Relaxed structures from a DFT study of interstitial F at the Σ3 (112)[1-10] symmetric tilt grain boundary in L12 Al3Sc

They can include metastable forms and reference structures, such as a clean host or a free molecule. Learned potentials proposed many of the starting structures, and made any amorphous part.

A periodic cell (Al180FSc60), relaxed in r2SCAN with the first 40 atoms held:
241
Lattice="11.5587 7.0782 0 -11.5587 7.0782 0 0 0 25.6101" pbc="T T T"
Sc 0 2.244 0.125
Sc 0 9.322 0.125
Al -7.167 4.613 0.354
Al -4.392 4.613 0.354
Al 4.392 4.613 0.354
Al 7.167 4.613 0.354
Al -1.486 4.699 0.416
Al 1.485 4.699 0.416
Al -1.486 11.777 0.416
Al 1.485 11.777 0.416
Sc -2.957 2.21 0.86
Sc 2.957 2.21 0.86
Al -5.78 9.195 0.866
Al 5.779 9.195 0.866
Sc -2.957 9.288 0.86
Sc 2.957 9.288 0.86
Al -10.169 7.025 1.826
Al -1.39 7.025 1.826
Al 1.39 7.025 1.826
Al 10.169 7.025 1.826
Al -7.186 6.944 1.862
Al -4.374 6.944 1.862
Al 4.373 6.943 1.862
Al 7.185 6.943 1.862
Al -5.78 4.835 23.697
Sc -2.883 4.805 23.654
Sc 2.883 4.805 23.654
Al 5.779 4.835 23.697
Sc -2.883 11.883 23.654
Sc 2.883 11.883 23.654
Al 0 4.733 23.753
Al 0 11.811 23.753
Al -9.997 7.127 24.718
Al -1.562 7.127 24.718
Al 1.562 7.127 24.718
Al 9.997 7.127 24.718
Al -7.208 7.172 24.718
Al -4.351 7.172 24.718
Al 4.351 7.172 24.718
Al 7.208 7.172 24.718
Al -2.896 4.573 2.737
Al 2.905 4.574 2.741
Al -2.898 11.652 2.742
Al 2.901 11.651 2.738
Sc -5.778 4.562 2.771
Sc 0.005 4.616 2.775
Sc 5.782 4.563 2.775
Sc 0.001 11.695 2.776
Al -1.417 2.219 3.4
Al 1.427 2.223 3.404
Al -1.419 9.3 3.404
Al 1.425 9.301 3.407
Al -7.219 9.28 3.464
Al -4.333 9.282 3.466
Al 4.337 9.28 3.464
Al 7.226 9.279 3.462
Sc -8.675 6.969 4.35
Al -5.776 6.965 4.346
Sc -2.877 6.969 4.348
Al 0.007 6.985 4.345
Al 5.783 6.961 4.35
Al 0.003 14.061 4.346
Sc 2.889 6.969 4.354
Sc 8.679 6.968 4.354
Al -7.228 4.61 5.209
Al -4.326 4.611 5.207
Al -1.433 4.622 5.208
Al 1.456 4.622 5.212
Al 4.341 4.616 5.224
Al 7.231 4.614 5.223
Al -1.439 11.701 5.219
Al 1.446 11.701 5.215
Al -2.873 2.251 5.976
Sc 0.009 2.257 5.964
Al 2.886 2.26 5.976
Sc -5.775 9.321 5.99
Al -2.876 9.336 5.977
Sc 0.005 9.336 5.974
Al 2.889 9.334 5.981
Sc 5.786 9.313 5.979
Al -7.235 6.964 6.84
Al -4.315 6.967 6.835
Al -10.116 6.969 6.862
Al -1.428 6.973 6.852
Al 1.454 6.97 6.857
Al 4.339 6.959 6.856
Al 7.236 6.954 6.854
Al 10.127 6.967 6.864
Al -5.78 4.611 7.677
Sc -2.873 4.611 7.718
Al 0.021 4.616 7.727
Al 0.006 11.697 7.742
Sc 2.896 11.692 7.745
Sc 2.907 4.614 7.754
Al 5.788 4.6 7.752
Sc -2.884 11.69 7.756
Al 7.245 9.296 8.45
Al -1.409 2.243 8.463
Al 1.442 2.247 8.475
Al -7.23 9.305 8.457
Al -4.318 9.306 8.458
Al -1.426 9.323 8.473
Al 1.448 9.329 8.475
Al 4.351 9.317 8.472
Sc -5.789 6.977 9.293
Sc 5.793 6.967 9.339
Al -8.655 6.954 9.375
Al -2.89 6.952 9.361
Sc 0.033 6.989 9.375
Al 2.921 6.961 9.379
Al 8.668 6.951 9.381
Sc 0.007 14.056 9.405
Al -4.41 4.6 10.155
Al -1.399 4.669 10.262
Al -7.184 4.661 10.415
Al 1.514 4.691 10.354
Al -1.479 11.764 10.368
Al 1.502 11.772 10.363
Al 4.368 4.67 10.468
Al 7.211 4.663 10.466
Sc -2.86 2.264 10.839
Sc 2.899 2.266 10.849
Sc -2.879 9.335 10.847
Al 0.018 2.334 10.948
Al -5.785 9.365 10.871
Al 0.013 9.425 10.945
Sc 2.902 9.355 10.854
Al 5.811 9.358 10.905
F -4.016 5.255 11.908
Al -7.179 6.949 11.922
Al -9.979 7.026 11.92
Al 1.57 7.027 11.909
Al 4.368 6.983 11.92
Al 7.219 6.956 11.917
Al 10.005 7.019 11.915
Al -4.38 7.129 11.896
Al -1.452 7.074 11.883
Sc -0.017 4.821 12.894
Sc 0.009 11.911 12.927
Al -1.488 2.374 13.229
Al 1.49 2.378 13.227
Al 1.49 9.45 13.225
Al 7.195 9.432 13.206
Al -7.163 9.511 13.166
Al -1.48 9.466 13.221
Al -4.393 9.576 13.162
Al 4.404 9.565 13.168
Sc 2.958 4.861 13.667
Al 5.78 4.961 13.675
Sc -2.949 11.939 13.681
Sc 2.94 11.939 13.697
Sc -2.971 4.824 13.782
Al -5.86 4.931 13.969
Al -10.18 7.13 14.644
Al -1.407 7.115 14.621
Al 1.374 7.119 14.628
Al 10.162 7.129 14.645
Al -7.221 7.218 14.694
Al -4.397 7.214 14.664
Al 4.368 7.214 14.671
Al 7.183 7.181 14.693
Al -2.897 2.475 15.588
Sc -0.007 2.464 15.593
Al 2.893 2.507 15.565
Sc -0.008 9.533 15.586
Sc -5.787 9.598 15.592
Al -2.908 9.576 15.554
Al 2.89 9.573 15.562
Sc 5.777 9.582 15.617
Al 1.425 4.855 16.226
Al -1.429 11.927 16.232
Al 1.411 11.934 16.232
Al -7.266 4.862 16.345
Al -1.417 4.852 16.252
Al 4.331 4.876 16.284
Al 7.226 4.865 16.296
Al -4.332 4.858 16.352
Al -0.009 0.094 17.169
Sc -8.694 7.194 17.192
Al -5.791 7.187 17.165
Sc -2.889 7.186 17.168
Al -0.005 7.173 17.166
Sc 2.879 7.187 17.17
Al 5.775 7.19 17.178
Sc 8.672 7.179 17.186
Al -1.447 2.452 18.046
Al 1.436 2.458 18.04
Al -7.233 9.544 18.043
Al -4.34 9.54 18.041
Al -1.451 9.531 18.033
Al 1.436 9.531 18.037
Al 4.322 9.542 18.053
Al 7.221 9.54 18.06
Sc -5.789 4.841 18.837
Al -2.884 4.825 18.82
Sc -0.001 4.821 18.794
Al 2.878 4.825 18.8
Sc 5.775 4.84 18.813
Al -2.886 11.897 18.805
Sc -0.006 11.898 18.792
Al 2.868 11.905 18.82
Al -10.13 7.192 19.689
Al -7.238 7.206 19.68
Al -4.332 7.206 19.675
Al -1.443 7.192 19.681
Al 1.435 7.191 19.68
Al 4.321 7.201 19.676
Al 7.228 7.201 19.68
Al 10.116 7.191 19.688
Sc -2.897 2.469 20.586
Al -0.004 2.462 20.566
Sc 2.889 2.472 20.578
Sc -2.898 9.548 20.577
Al -0.005 9.537 20.559
Sc 2.887 9.548 20.581
Al -5.783 9.566 20.566
Al 5.774 9.565 20.574
Al -1.433 4.835 21.291
Al 1.431 4.838 21.288
Al -7.233 4.86 21.29
Al -4.331 4.86 21.287
Al 4.327 4.86 21.283
Al 7.227 4.859 21.282
Al -1.435 11.911 21.29
Al 1.424 11.913 21.292
Sc -5.781 7.209 22.148
Sc 5.777 7.207 22.148
Sc -0.004 0.098 22.219
Al -8.658 7.205 22.196
Al -2.905 7.205 22.195
Sc -0.002 7.177 22.215
Al 2.901 7.204 22.196
Al 8.653 7.203 22.196
Al -1.497 2.384 23.188
Al 1.493 2.385 23.185
Al -1.496 9.462 23.183
Al 1.491 9.462 23.184
Al -7.202 9.495 23.298
Al -4.361 9.496 23.297
Al 4.355 9.495 23.297
Al 7.196 9.496 23.297

A periodic cell (Al180FSc60), relaxed in r2SCAN with the first 40 atoms held:
241
Lattice="11.5587 7.0782 0 -11.5587 7.0782 0 0 0 25.6101" pbc="T T T"
Sc 0 2.244 0.125
Sc 0 9.322 0.125
Al -7.167 4.613 0.354
Al -4.392 4.613 0.354
Al 4.392 4.613 0.354
Al 7.167 4.613 0.354
Al -1.486 4.699 0.416
Al 1.485 4.699 0.416
Al -1.486 11.777 0.416
Al 1.485 11.777 0.416
Sc -2.957 2.21 0.86
Sc 2.957 2.21 0.86
Al -5.78 9.195 0.866
Al 5.779 9.195 0.866
Sc -2.957 9.288 0.86
Sc 2.957 9.288 0.86
Al -10.169 7.025 1.826
Al -1.39 7.025 1.826
Al 1.39 7.025 1.826
Al 10.169 7.025 1.826
Al -7.186 6.944 1.862
Al -4.374 6.944 1.862
Al 4.373 6.943 1.862
Al 7.185 6.943 1.862
Al -5.78 4.835 23.697
Sc -2.883 4.805 23.654
Sc 2.883 4.805 23.654
Al 5.779 4.835 23.697
Sc -2.883 11.883 23.654
Sc 2.883 11.883 23.654
Al 0 4.733 23.753
Al 0 11.811 23.753
Al -9.997 7.127 24.718
Al -1.562 7.127 24.718
Al 1.562 7.127 24.718
Al 9.997 7.127 24.718
Al -7.208 7.172 24.718
Al -4.351 7.172 24.718
Al 4.351 7.172 24.718
Al 7.208 7.172 24.718
Al -2.897 4.576 2.737
Al 2.905 4.575 2.739
Al -2.898 11.655 2.745
Al 2.9 11.654 2.739
Sc -5.779 4.564 2.771
Sc 0.005 4.618 2.774
Sc 5.782 4.563 2.775
Sc 0.001 11.698 2.778
Al -1.418 2.222 3.402
Al 1.426 2.224 3.404
Al -1.42 9.302 3.402
Al 1.425 9.303 3.405
Al -7.22 9.281 3.466
Al -4.333 9.283 3.468
Al 4.338 9.282 3.465
Al 7.226 9.283 3.466
Al -5.778 6.965 4.348
Al 0.006 6.989 4.344
Al 5.783 6.966 4.348
Al 0.002 14.066 4.348
Sc -8.676 6.972 4.351
Sc -2.878 6.971 4.351
Sc 2.89 6.971 4.351
Sc 8.678 6.975 4.36
Al -7.232 4.613 5.207
Al -4.327 4.613 5.204
Al -1.434 4.626 5.207
Al 1.459 4.623 5.208
Al 4.343 4.616 5.22
Al 7.232 4.619 5.226
Al -1.442 11.709 5.222
Al 1.444 11.708 5.218
Al -2.875 2.254 5.989
Sc 0.006 2.262 5.97
Al 2.885 2.261 5.979
Sc -5.775 9.321 5.993
Al -2.877 9.342 5.979
Sc 0.003 9.343 5.971
Al 2.888 9.34 5.98
Sc 5.788 9.319 5.994
Al -7.239 6.966 6.847
Al -4.316 6.971 6.846
Al -10.118 6.976 6.867
Al -1.43 6.983 6.852
Al 1.455 6.976 6.852
Al 4.338 6.962 6.851
Al 7.238 6.963 6.858
Al 10.126 6.98 6.872
Al -5.799 4.623 7.652
Sc -2.873 4.614 7.706
Al 0.034 4.636 7.709
Sc 2.916 4.614 7.744
Al 5.79 4.593 7.743
Al 0.001 11.71 7.745
Sc -2.888 11.706 7.767
Sc 2.89 11.696 7.751
Al -1.419 2.257 8.488
Al 1.439 2.26 8.48
Al -7.228 9.305 8.465
Al -4.317 9.301 8.463
Al -1.427 9.334 8.467
Al 1.443 9.338 8.466
Al 4.336 9.312 8.473
Al 7.229 9.325 8.5
Sc 5.782 6.94 9.32
Sc -5.793 6.966 9.323
Al -2.891 6.931 9.39
Al -8.658 6.955 9.385
Sc 0.035 7.016 9.371
Al 2.915 6.96 9.369
Al 8.658 6.999 9.405
Sc 0.006 14.073 9.409
Al -4.489 4.646 10.079
Al -1.295 4.69 10.187
Al 1.527 4.705 10.34
Al -1.491 11.791 10.374
Al 1.489 11.777 10.365
Al -7.209 4.644 10.469
Al 4.369 4.667 10.46
Al 7.206 4.654 10.454
Sc -2.868 9.358 10.84
Sc 2.869 9.351 10.848
Sc 2.896 2.273 10.857
Sc -2.874 2.37 10.904
Al 5.758 9.277 10.903
Al -5.778 9.351 10.881
Al 0.001 9.436 10.944
Al 0.015 2.347 10.964
F -3.722 4.408 11.702
Al 7.223 6.926 11.911
Al -9.995 7.029 11.925
Al -7.201 6.956 11.932
Al -1.535 7.019 11.886
Al 1.558 7.029 11.908
Al 4.361 6.992 11.912
Al 9.998 7.037 11.919
Al -4.373 7.121 11.89
Sc -0.009 4.811 12.89
Sc -0.003 11.902 12.925
Al 1.493 2.375 13.24
Al -1.484 9.433 13.218
Al 1.481 9.447 13.227
Al -7.163 9.526 13.167
Al -4.383 9.564 13.161
Al 4.39 9.594 13.158
Al -1.449 2.348 13.263
Al 7.141 9.301 13.251
Sc -2.99 4.8 13.704
Sc 2.961 4.871 13.667
Al 5.781 4.939 13.689
Sc -2.947 11.928 13.679
Sc 2.933 11.942 13.692
Al -5.852 4.951 13.869
Al -10.175 7.125 14.647
Al -1.394 7.095 14.618
Al 1.375 7.117 14.628
Al -4.382 7.19 14.638
Al 7.175 7.132 14.723
Al 10.168 7.116 14.65
Al -7.214 7.211 14.693
Al 4.371 7.215 14.666
Sc 0.008 2.448 15.613
Al -2.901 2.477 15.585
Al 2.902 2.504 15.569
Sc -0.008 9.527 15.587
Sc -5.777 9.577 15.59
Al -2.901 9.569 15.551
Al 2.889 9.573 15.561
Sc 5.769 9.574 15.619
Al -1.424 4.838 16.228
Al 1.426 4.85 16.224
Al -1.427 11.919 16.235
Al 1.414 11.926 16.234
Al 7.233 4.846 16.305
Al -7.254 4.863 16.321
Al -4.341 4.853 16.314
Al 4.338 4.869 16.282
Al -0.005 0.086 17.176
Sc -8.686 7.188 17.186
Al -5.789 7.181 17.167
Sc -2.892 7.176 17.154
Al -0.007 7.165 17.159
Sc 2.88 7.182 17.167
Al 5.775 7.183 17.183
Sc 8.675 7.173 17.192
Al -1.445 2.445 18.05
Al 1.442 2.451 18.047
Al -7.229 9.54 18.043
Al -4.337 9.531 18.039
Al -1.45 9.524 18.031
Al 1.436 9.525 18.035
Al 4.322 9.537 18.052
Al 7.222 9.534 18.057
Sc -5.786 4.836 18.824
Al -2.884 4.818 18.805
Sc -0.001 4.815 18.789
Al 2.879 4.821 18.799
Sc 5.777 4.834 18.815
Al -2.884 11.891 18.808
Sc -0.004 11.893 18.794
Al 2.872 11.899 18.812
Al -10.124 7.187 19.689
Al -7.233 7.201 19.676
Al -4.33 7.198 19.67
Al -1.443 7.186 19.674
Al 1.434 7.186 19.678
Al 4.32 7.197 19.676
Al 7.228 7.197 19.68
Al 10.118 7.186 19.691
Sc -2.897 2.466 20.583
Al -0.002 2.46 20.566
Sc 2.892 2.468 20.579
Sc -2.896 9.543 20.575
Al -0.004 9.533 20.558
Sc 2.888 9.545 20.578
Al -5.781 9.562 20.564
Al 5.775 9.563 20.571
Al -1.433 4.833 21.288
Al 1.43 4.834 21.287
Al -7.232 4.858 21.286
Al -4.33 4.858 21.283
Al 4.328 4.857 21.283
Al 7.228 4.855 21.282
Al -1.434 11.908 21.291
Al 1.427 11.91 21.291
Sc -5.78 7.207 22.147
Sc 5.777 7.206 22.148
Sc -0.002 0.096 22.219
Al -8.656 7.203 22.196
Al -2.904 7.202 22.192
Sc -0.002 7.175 22.213
Al 2.9 7.202 22.195
Al 8.654 7.202 22.196
Al -1.497 2.383 23.187
Al 1.493 2.384 23.185
Al -1.495 9.461 23.181
Al 1.492 9.461 23.183
Al -7.201 9.495 23.297
Al -4.36 9.496 23.293
Al 4.356 9.494 23.294
Al 7.197 9.495 23.296

A periodic cell (Al180FSc60), relaxed in r2SCAN with the first 40 atoms held:
241
Lattice="11.5587 7.0782 0 -11.5587 7.0782 0 0 0 25.6101" pbc="T T T"
Sc 0 2.244 0.125
Sc 0 9.322 0.125
Al -7.167 4.613 0.354
Al -4.392 4.613 0.354
Al 4.392 4.613 0.354
Al 7.167 4.613 0.354
Al -1.486 4.699 0.416
Al 1.485 4.699 0.416
Al -1.486 11.777 0.416
Al 1.485 11.777 0.416
Sc -2.957 2.21 0.86
Sc 2.957 2.21 0.86
Al -5.78 9.195 0.866
Al 5.779 9.195 0.866
Sc -2.957 9.288 0.86
Sc 2.957 9.288 0.86
Al -10.169 7.025 1.826
Al -1.39 7.025 1.826
Al 1.39 7.025 1.826
Al 10.169 7.025 1.826
Al -7.186 6.944 1.862
Al -4.374 6.944 1.862
Al 4.373 6.943 1.862
Al 7.185 6.943 1.862
Al -5.78 4.835 23.697
Sc -2.883 4.805 23.654
Sc 2.883 4.805 23.654
Al 5.779 4.835 23.697
Sc -2.883 11.883 23.654
Sc 2.883 11.883 23.654
Al 0 4.733 23.753
Al 0 11.811 23.753
Al -9.997 7.127 24.718
Al -1.562 7.127 24.718
Al 1.562 7.127 24.718
Al 9.997 7.127 24.718
Al -7.208 7.172 24.718
Al -4.351 7.172 24.718
Al 4.351 7.172 24.718
Al 7.208 7.172 24.718
Al -2.9 4.57 2.742
Al 2.902 4.569 2.742
Al -2.899 11.648 2.743
Al 2.902 11.648 2.742
Sc -5.779 4.561 2.776
Sc 0.002 4.615 2.776
Sc 5.78 4.561 2.776
Sc 0.002 11.692 2.776
Al -1.421 2.217 3.404
Al 1.423 2.219 3.405
Al -1.422 9.296 3.407
Al 1.424 9.297 3.408
Al -7.221 9.277 3.468
Al -4.334 9.279 3.47
Al 4.336 9.277 3.468
Al 7.223 9.278 3.469
Al 0.002 6.98 4.347
Al 0.001 14.057 4.347
Sc -8.674 6.963 4.354
Al -5.779 6.959 4.351
Sc -2.883 6.964 4.355
Sc 2.885 6.963 4.354
Al 5.781 6.959 4.352
Sc 8.677 6.964 4.354
Al -7.224 4.607 5.224
Al -4.333 4.608 5.22
Al -1.441 4.619 5.216
Al 1.448 4.617 5.215
Al 4.337 4.608 5.224
Al 7.229 4.608 5.224
Al -1.442 11.696 5.218
Al 1.446 11.695 5.218
Al -2.88 2.248 5.98
Al 2.885 2.25 5.982
Sc 0.002 2.252 5.965
Sc -5.776 9.312 5.995
Al -2.879 9.328 5.983
Sc 0.002 9.332 5.971
Al 2.883 9.328 5.983
Sc 5.78 9.311 5.995
Al -7.23 6.947 6.854
Al 4.33 6.949 6.854
Al 7.235 6.95 6.855
Al -10.117 6.961 6.862
Al -4.327 6.951 6.853
Al -1.437 6.965 6.862
Al 1.442 6.961 6.862
Al 10.122 6.963 6.862
Al -5.78 4.585 7.746
Sc -2.896 4.605 7.743
Al 0.003 4.613 7.73
Al 5.785 4.586 7.747
Al 0.002 11.691 7.74
Sc 2.901 4.604 7.752
Sc -2.89 11.682 7.757
Sc 2.895 11.68 7.758
Al -1.432 2.237 8.463
Al 1.435 2.238 8.467
Al -7.224 9.291 8.463
Al -4.326 9.292 8.467
Al -1.43 9.316 8.473
Al 1.433 9.315 8.475
Al 4.332 9.293 8.468
Al 7.23 9.294 8.466
Sc -5.779 6.942 9.33
Sc 5.782 6.946 9.33
Al -8.652 6.946 9.374
Al 2.907 6.946 9.377
Al -2.904 6.952 9.368
Sc 0.002 6.973 9.4
Al 8.658 6.952 9.376
Sc 0.002 14.05 9.395
Al -1.491 4.677 10.292
Al 1.511 4.688 10.339
Al -1.494 11.767 10.36
Al 1.49 11.758 10.356
Al -7.199 4.653 10.476
Al -4.36 4.655 10.458
Al 4.37 4.654 10.475
Al 7.204 4.657 10.472
Sc -2.881 2.275 10.841
Sc 2.89 2.267 10.836
Sc -2.881 9.343 10.844
Sc 2.884 9.338 10.845
Al 0.002 2.334 10.922
Al -5.771 9.313 10.886
Al 5.78 9.317 10.889
Al 0 9.412 10.942
Al -9.98 6.998 11.899
Al -7.197 6.979 11.913
Al -4.35 6.97 11.913
Al -1.579 7.006 11.903
Al 1.549 7.028 11.931
Al 4.358 6.974 11.907
Al 7.21 6.983 11.909
Al 10.001 7.031 11.904
Sc -0.025 4.763 12.782
Sc -0.009 11.914 12.911
Al -7.148 9.568 13.147
Al 1.515 2.256 13.187
Al -1.493 2.369 13.213
Al -1.477 9.442 13.218
Al -4.385 9.526 13.155
Al 1.484 9.519 13.205
Al 4.389 9.537 13.159
Al 7.165 9.545 13.155
Sc 2.944 4.888 13.626
Sc -2.945 4.855 13.693
Al -5.766 4.957 13.674
Al 5.78 4.966 13.667
Sc -2.959 11.942 13.66
Sc 2.971 11.954 13.666
Al -10.182 7.099 14.642
Al -1.38 7.12 14.638
Al 10.169 7.132 14.629
Al 1.481 7.316 14.644
F 0.915 4.68 14.687
Al -7.18 7.22 14.658
Al -4.361 7.211 14.671
Al 4.394 7.211 14.666
Al 7.192 7.216 14.663
Al 2.922 2.471 15.549
Al -2.898 9.591 15.548
Al -2.907 2.503 15.55
Sc -0.011 2.486 15.571
Sc -5.763 9.592 15.584
Sc -0.007 9.559 15.585
Al 2.903 9.608 15.551
Sc 5.78 9.595 15.584
Al -1.424 11.946 16.215
Al 1.431 11.935 16.224
Al -1.545 4.847 16.332
Al -7.217 4.883 16.279
Al -4.353 4.885 16.292
Al 4.336 4.867 16.271
Al 7.228 4.882 16.275
Al 1.559 4.835 16.446
Al 0.009 7.153 17.124
Al 0.002 0.108 17.156
Sc -8.671 7.18 17.172
Al -5.778 7.198 17.166
Sc -2.889 7.211 17.177
Sc 2.902 7.201 17.172
Al 5.786 7.197 17.16
Sc 8.677 7.198 17.162
Al -1.449 2.455 18.037
Al 1.447 2.457 18.024
Al -7.226 9.549 18.032
Al -1.441 9.542 18.032
Al 1.438 9.535 18.033
Al -4.335 9.551 18.042
Al 4.334 9.552 18.037
Al 7.226 9.553 18.039
Sc -5.789 4.844 18.815
Al -2.898 4.834 18.814
Sc -0.006 4.818 18.805
Sc 5.785 4.846 18.806
Al -2.879 11.909 18.795
Sc 0.002 11.906 18.781
Al 2.88 11.903 18.797
Al 2.904 4.84 18.857
Al -10.12 7.19 19.68
Al -7.233 7.207 19.671
Al -4.33 7.208 19.673
Al -1.437 7.2 19.679
Al 1.436 7.197 19.675
Al 4.337 7.21 19.673
Al 7.233 7.208 19.669
Al 10.119 7.195 19.678
Sc -2.896 2.472 20.579
Al -0.001 2.459 20.557
Sc 2.892 2.469 20.578
Al -0.001 9.544 20.557
Sc 2.891 9.55 20.573
Al -5.779 9.57 20.561
Sc -2.894 9.551 20.572
Al 5.778 9.57 20.565
Al -1.436 4.837 21.291
Al 1.431 4.835 21.294
Al -7.232 4.862 21.282
Al -4.335 4.861 21.285
Al 4.338 4.859 21.289
Al 7.232 4.863 21.277
Al -1.431 11.916 21.285
Al 1.43 11.916 21.285
Sc -5.781 7.21 22.145
Sc 5.782 7.211 22.145
Sc 0 0.1 22.214
Al -8.656 7.204 22.195
Al -2.904 7.206 22.193
Sc 0 7.179 22.211
Al 2.904 7.203 22.193
Al 8.656 7.204 22.193
Al -1.496 2.383 23.185
Al 1.494 2.384 23.184
Al -1.496 9.463 23.183
Al 1.493 9.462 23.182
Al -7.2 9.495 23.296
Al -4.36 9.497 23.291
Al 4.357 9.495 23.293
Al 7.198 9.496 23.298
